Relaxed structures: P4/mmm TiAl(101) on P-3m1 MgBe2N2(0001)

2 cells of TiAl(101) on 4 of MgBe2N2(0001), with [010] along [11-20]; the film is strained by +4.7% and +3.1% in the plane and −1.4% along its normal. The learned potential PET-MAD placed the film on the substrate, for up to three pairs of terminations. DFT then relaxed up to 6 Å on each side of the interface, with the rest of the substrate held and the rest of the film rigid, and the same atoms of each slab alone.

The interface (10 Al, 32 Be, 16 Mg, 32 N and 10 Ti atoms), relaxed in r2SCAN+rVV10:
100
Lattice="5.8744 0 0 -2.9372 5.0874 0 0 0 43.2" pbc="T T F"
Be 1.471 0.849 6.753
Be 4.408 0.849 6.753
Be 0.003 3.392 6.753
Be 2.94 3.392 6.753
N 0.002 1.696 7.1
N 2.939 1.696 7.1
N -1.466 4.24 7.1
N 1.471 4.24 7.1
Mg 0.005 0.002 8.547
Mg 2.943 0.002 8.547
Mg -1.463 2.545 8.547
Mg 1.474 2.545 8.547
N 1.473 0.849 9.949
N 4.41 0.849 9.949
N 0.004 3.393 9.949
N 2.941 3.393 9.949
Be 0.003 1.697 10.421
Be 2.94 1.697 10.421
Be -1.466 4.241 10.421
Be 1.471 4.241 10.421
Be 1.469 0.848 11.712
Be 4.406 0.848 11.712
Be 0 3.392 11.712
Be 2.937 3.392 11.712
N 0 1.696 12.191
N 2.937 1.696 12.191
N -1.469 4.239 12.191
N 1.469 4.239 12.191
Mg 0 0 13.588
Mg 2.937 0 13.588
Mg -1.469 2.544 13.588
Mg 1.469 2.544 13.588
N 1.469 0.848 14.985
N 4.406 0.848 14.985
N 0 3.392 14.985
N 2.937 3.392 14.985
Be 0 1.696 15.464
Be 2.937 1.696 15.464
Be -1.469 4.239 15.464
Be 1.469 4.239 15.464
Be 1.469 0.848 16.765
Be 4.406 0.848 16.765
Be 0 3.392 16.765
Be 2.937 3.392 16.765
N 0 1.696 17.245
N 2.937 1.696 17.245
N -1.469 4.239 17.245
N 1.469 4.239 17.245
Mg 0 0 18.642
Mg 2.937 0 18.642
Mg -1.469 2.544 18.642
Mg 1.469 2.544 18.642
N 1.469 0.848 20.038
N 4.406 0.848 20.038
N 0 3.392 20.038
N 2.937 3.392 20.038
Be 0 1.696 20.517
Be 2.937 1.696 20.517
Be -1.469 4.239 20.517
Be 1.469 4.239 20.517
Be 1.469 0.848 21.816
Be 4.406 0.848 21.816
Be 0 3.391 21.812
Be 2.937 3.391 21.812
N 0 1.697 22.289
N 2.937 1.698 22.289
N -1.469 4.237 22.29
N 1.469 4.237 22.29
Mg 1.469 2.542 23.69
Mg 4.406 2.542 23.69
Mg -2.937 5.086 23.7
Mg 0 5.086 23.7
N 1.468 0.846 25.074
N 4.406 0.846 25.074
N 0 3.39 25.152
N 2.938 3.39 25.152
Be 0 1.712 25.527
Be 2.937 1.712 25.527
Be -1.468 4.225 25.549
Be 1.47 4.225 25.549
Al 1.468 0.881 27.31
Al 4.405 0.881 27.31
Ti 0.001 3.384 27.445
Ti 2.938 3.384 27.445
Ti -0.004 0.071 29.675
Ti 2.933 0.071 29.675
Al -1.471 2.568 29.698
Al 1.467 2.568 29.698
Ti 0.001 1.665 31.956
Ti 2.938 1.665 31.956
Al -1.471 4.208 31.958
Al 1.467 4.208 31.958
Al 1.466 0.766 34.225
Al 4.403 0.766 34.225
Ti -0.001 3.316 34.211
Ti 2.936 3.316 34.211
Ti -0.001 4.947 36.419
Ti 2.936 4.947 36.419
Al 1.467 2.379 36.531
Al 4.404 2.379 36.531

The strained slab of P4/mmm TiAl(101) alone (10 Al and 10 Ti atoms), relaxed in r2SCAN+rVV10:
20
Lattice="5.8744 0 0 -2.9372 5.0874 0 0 0 22.4" pbc="T T F"
Al 1.462 0.925 6.62
Al 4.399 0.925 6.621
Ti -0.007 3.44 6.729
Ti 2.931 3.44 6.729
Al 1.464 2.511 8.92
Al 4.401 2.511 8.92
Ti -0.005 5.055 8.922
Ti 2.932 5.055 8.922
Ti 0.001 1.593 11.197
Ti 2.938 1.593 11.197
Al -1.471 4.137 11.2
Al 1.467 4.137 11.2
Al 1.466 0.695 13.467
Al 4.403 0.695 13.467
Ti -0.001 3.245 13.453
Ti 2.936 3.245 13.453
Ti -0.001 4.875 15.661
Ti 2.936 4.875 15.661
Al 1.467 2.308 15.773
Al 4.404 2.308 15.773
